Relaxed surfaces of ZnRh2Te (P4/nmm)

Miller indices refer to the conventional cell with roughly a = 4.1 Å, c = 8.8 Å. A slab's termination, or an adsorbate's site, needn't be the most stable one. Unless it was free, the lattice is the bulk crystal's, which may come from another functional.

A (001) slab (8 Rh, 4 Te and 4 Zn atoms), relaxed in r2SCAN:
16
Lattice="4.0379 0 0 0 4.0379 0 0 0 30.4142" pbc="T T F"
Te 2.019 0 7.167
Rh 0 0 8.762
Rh 2.019 2.019 8.762
Zn 0 2.019 10.312
Zn 2.019 0 10.53
Rh 0 0 12.08
Rh 2.019 2.019 12.08
Te 0 2.019 13.674
Te 2.019 0 16.74
Rh 0 0 18.334
Rh 2.019 2.019 18.334
Zn 0 2.019 19.884
Zn 2.019 0 20.103
Rh 0 0 21.652
Rh 2.019 2.019 21.652
Te 0 2.019 23.247
